Relaxed surfaces of Ba2IPO4 (I4/mcm)

Miller indices refer to the conventional cell with roughly a = 8.3 Å, c = 9.2 Å. A slab's termination, or an adsorbate's site, needn't be the most stable one. Unless it was free, the lattice is the bulk crystal's, which may come from another functional.

A (101) slab (8 Ba, 4 I, 16 O and 4 P atoms), relaxed in r2SCAN+rVV10 with the first 14 atoms held:
32
Lattice="7.4196 0 0 2.719 6.9034 0 0 0 27.4781" pbc="T T F"
Ba 8.914 4.067 11.893
I 0.622 0.424 12.21
O 4.155 3.909 12.155
P 5.691 3.875 12.21
O 6.223 5.317 12.265
Ba 4.332 0.947 12.527
O 6.164 3.118 13.461
O 2.5 2.782 14.017
Ba 4.332 4.953 14.952
O 2.441 0.582 15.213
P 2.972 2.024 15.268
O 4.508 1.99 15.324
I 8.042 5.476 15.268
Ba 7.169 1.832 15.585
O 8.829 6.683 7.91
O 7.433 4.681 8.733
Ba 6.751 2.011 8.767
I 2.862 1.967 8.979
P 8.477 5.778 9.09
O 2.364 5.145 9.647
Ba 5.019 5.513 9.663
O 7.859 6.627 10.254
O 6.205 3.183 10.937
O 2.459 2.717 16.541
O 3.524 6.175 17.224
Ba 3.645 0.386 17.815
O 6.3 0.754 17.831
P 0.186 0.121 18.388
I 5.801 3.932 18.499
O 1.231 1.219 18.746
Ba 1.913 3.888 18.711
O 2.553 6.119 19.568

A (312) slab (20 Ba, 10 I, 40 O and 10 P atoms), relaxed in r2SCAN+rVV10 with the first 28 atoms held:
80
Lattice="7.4196 0 0 3.4564 18.5472 0 0 0 27.7429" pbc="T T F"
Ba 3.206 15.634 11.83
O 1.523 7.988 12.122
Ba 4.332 0.241 12.262
O 1.463 5.518 12.526
O 4.242 12.898 12.453
I 0.622 0.631 12.733
I 6.06 9.904 12.733
O 5.219 5.017 12.94
O 5.897 16.184 13.013
Ba 2.35 10.294 13.205
O 5.16 2.547 13.344
Ba 6.933 13.448 13.636
O 9.593 13.213 13.83
O 7.227 3.839 13.913
P 5.691 3.889 13.871
P 3.71 13.163 13.871
Ba 2.468 3.604 14.107
O 4.242 14.505 14.399
Ba 7.051 6.758 14.538
O 3.504 0.868 14.73
O 4.182 12.035 14.803
I 3.341 7.148 15.01
I 8.779 16.421 15.01
O 7.938 11.534 15.216
O 5.16 4.154 15.29
Ba 5.069 16.811 15.481
O 7.879 9.064 15.62
Ba 6.196 1.418 15.912
I 4.226 15.257 8.001
O 6.895 0.609 8.245
O 2.807 8.982 8.289
O 5.02 10.327 8.512
O 7.924 18.416 8.575
Ba 1.81 0.133 8.896
Ba 8.051 15.825 8.892
P 4.08 9.238 9.093
P 5.814 0.263 9.256
O 4.98 7.978 9.268
Ba 7.849 8.728 9.264
Ba 4.809 12.224 10.036
O 9.668 17.519 10.082
O 1.602 6.465 10.159
I 8.549 12.43 10.186
O 5.638 1.414 10.265
I 2.809 3.105 10.401
O 3.617 9.72 10.531
O 6.24 17.093 10.669
Ba 6.828 3.706 11.031
O 5.825 14.643 11.027
Ba 4.147 6.988 11.392
O 6.891 6.625 11.469
P 8.432 6.636 11.563
P 6.471 15.89 11.621
O 8.004 15.679 11.696
O 1.398 1.373 16.047
P 2.93 1.162 16.122
P 8.388 10.416 16.18
O 2.51 10.427 16.273
Ba 5.254 10.064 16.35
O 3.577 2.409 16.716
Ba 2.573 13.346 16.712
O 6.618 18.506 17.074
O 5.784 7.332 17.212
I 6.592 13.948 17.342
O 3.763 15.638 17.478
I 8.272 4.622 17.557
O 7.799 10.587 17.584
Ba 4.592 4.828 17.707
O 10.609 18.08 17.661
Ba 1.552 8.324 18.479
O 4.421 9.074 18.475
P 3.588 16.789 18.487
P 5.322 7.814 18.649
Ba 7.591 16.919 18.846
Ba 1.35 1.228 18.851
O 4.381 6.725 19.231
O 4.933 17.183 19.168
O 6.594 8.07 19.454
O 9.925 16.444 19.498
I 5.176 1.795 19.742

A (312) slab (20 Ba, 10 I, 40 O and 10 P atoms), relaxed in r2SCAN+rVV10 with the first 34 atoms held:
80
Lattice="7.4196 0 0 3.4564 18.5472 0 0 0 29.0466" pbc="T T F"
I 6.06 6.143 12.247
I 4.078 15.417 12.247
O 7.879 3.149 12.526
O 3.237 10.53 12.453
Ba 7.788 15.806 12.718
O 3.178 8.059 12.857
Ba 1.495 0.414 13.149
O 4.155 0.178 13.344
P 5.691 0.128 13.385
P 3.71 9.402 13.385
O 5.246 9.352 13.426
Ba 7.906 9.117 13.621
O 6.223 1.471 13.913
Ba 5.069 12.271 14.052
O 1.523 6.381 14.244
O 9.62 17.548 14.317
I 3.341 3.387 14.523
I 8.779 12.661 14.523
O 5.956 17.047 14.73
O 3.178 9.667 14.803
Ba 7.051 3.776 14.995
O 5.897 14.577 15.134
Ba 4.214 6.931 15.426
O 6.874 6.696 15.62
P 8.41 6.646 15.662
P 6.429 15.919 15.662
O 7.965 15.869 15.703
Ba 3.206 15.634 15.897
O 1.523 7.988 16.189
Ba 4.332 0.241 16.329
O 4.242 12.898 16.52
O 1.463 5.518 16.593
I 0.622 0.631 16.8
I 6.06 9.904 16.8
O 8.71 14.858 7.455
O 3.591 15.679 8.312
P 9.811 14.698 8.509
O 2.966 13.28 8.611
Ba 6.456 14.596 8.595
O 7.06 12.256 9.648
Ba 10.443 17.698 9.627
I 8.841 8.638 9.877
O 9.094 15.061 9.888
I 6.698 17.931 9.883
O 0.834 4.169 10.26
O 0.346 1.664 10.521
Ba 5.164 9.47 10.645
Ba 9.648 12.441 10.813
O 4.948 12.101 11.031
P 1.069 2.912 11.082
P 6.479 12.273 11.066
O 2.59 2.672 11.284
Ba 5.225 2.49 11.473
Ba 2.163 5.722 11.836
O 6.898 13.57 11.774
O 7.016 11.048 11.872
O 9.661 18.427 11.961
O 5.916 16.167 17.086
O 5.105 4.999 17.174
Ba 2.538 10.326 17.211
O 5.222 2.478 17.273
Ba 6.896 13.557 17.573
O 9.53 13.376 17.763
P 5.641 3.775 17.981
O 7.172 3.947 18.015
P 3.632 13.136 17.965
Ba 2.473 3.607 18.234
Ba 6.956 6.577 18.402
O 4.354 14.383 18.525
O 3.867 11.879 18.786
O 3.026 0.987 19.159
I 3.28 7.41 19.17
I 8.879 16.664 19.164
O 5.061 3.791 19.398
Ba 5.134 16.897 19.42
O 1.734 2.767 20.436
P 2.31 1.35 20.538
Ba 5.665 1.451 20.452
O 1.11 0.368 20.735
O 3.41 1.19 21.592

A (112) slab (20 Ba, 10 I, 40 O and 10 P atoms), relaxed in r2SCAN+rVV10 with the first 30 atoms held:
80
Lattice="7.4196 0 0 0 11.8112 0 0 0 33.6752" pbc="T T F"
O 7.227 2.953 13.327
Ba 2.468 2.953 13.633
O 5.16 1.691 13.962
O 5.16 4.215 13.962
O 6.164 8.858 14.726
I 0.622 0 15.05
I 0.622 5.906 15.05
Ba 4.332 6.517 15.05
Ba 4.332 11.2 15.05
O 2.5 8.858 15.375
O 3.504 1.691 16.138
O 3.504 4.215 16.138
Ba 6.196 2.953 16.467
O 1.436 2.953 16.773
P 2.972 2.953 16.838
P 2.972 8.858 16.838
O 4.508 8.858 16.902
Ba 7.169 8.858 17.208
O 2.441 7.597 17.537
O 2.441 10.12 17.537
O 3.445 2.953 18.301
I 5.323 0 18.625
Ba 1.613 0.611 18.625
Ba 1.613 5.294 18.625
I 5.323 5.906 18.625
O 7.2 2.953 18.95
O 0.785 7.597 19.713
O 0.785 10.12 19.713
Ba 3.477 8.858 20.042
O 6.137 8.858 20.348
I 4.361 11.437 7.499
Ba 0.669 11.623 7.735
O 1.111 9.153 8.069
O 1.549 2.429 8.374
O 6.901 3.949 9.012
O 6.836 1.503 9.311
P 0.393 2.747 9.341
Ba 4.246 2.694 9.345
P 0.724 8.975 9.531
O 7.169 7.8 9.808
O 7.363 10.301 9.929
Ba 4.79 8.997 10.203
O 1.984 8.844 10.428
O 0.962 2.917 10.77
Ba 7.049 5.382 11.178
I 3.22 5.743 11.333
I 3.101 0.084 11.611
Ba 6.975 0.552 11.68
O 5.253 2.934 11.77
O 6.173 10.057 12.533
O 6.269 7.54 12.589
Ba 1.455 8.795 12.955
O 4.153 8.749 13.171
P 5.701 2.966 13.252
P 5.692 8.791 13.262
P 0.253 3.02 20.413
P 0.244 8.845 20.423
O 1.792 3.062 20.505
Ba 4.49 3.016 20.72
O 7.192 1.754 21.142
O 7.096 4.271 21.086
O 0.692 8.877 21.906
Ba 6.389 11.259 21.996
I 2.844 11.728 22.064
I 2.725 6.068 22.343
Ba 6.315 6.429 22.497
O 4.983 8.894 22.905
O 3.961 2.967 23.248
Ba 1.155 2.814 23.473
O 6.001 1.51 23.746
O 6.196 4.011 23.867
P 5.221 2.836 24.144
Ba 1.699 9.117 24.33
P 5.552 9.065 24.334
O 6.528 10.308 24.364
O 6.464 7.863 24.663
O 4.396 9.382 25.301
O 4.833 2.658 25.606
Ba 5.276 0.188 25.94
I 1.583 0.374 26.176
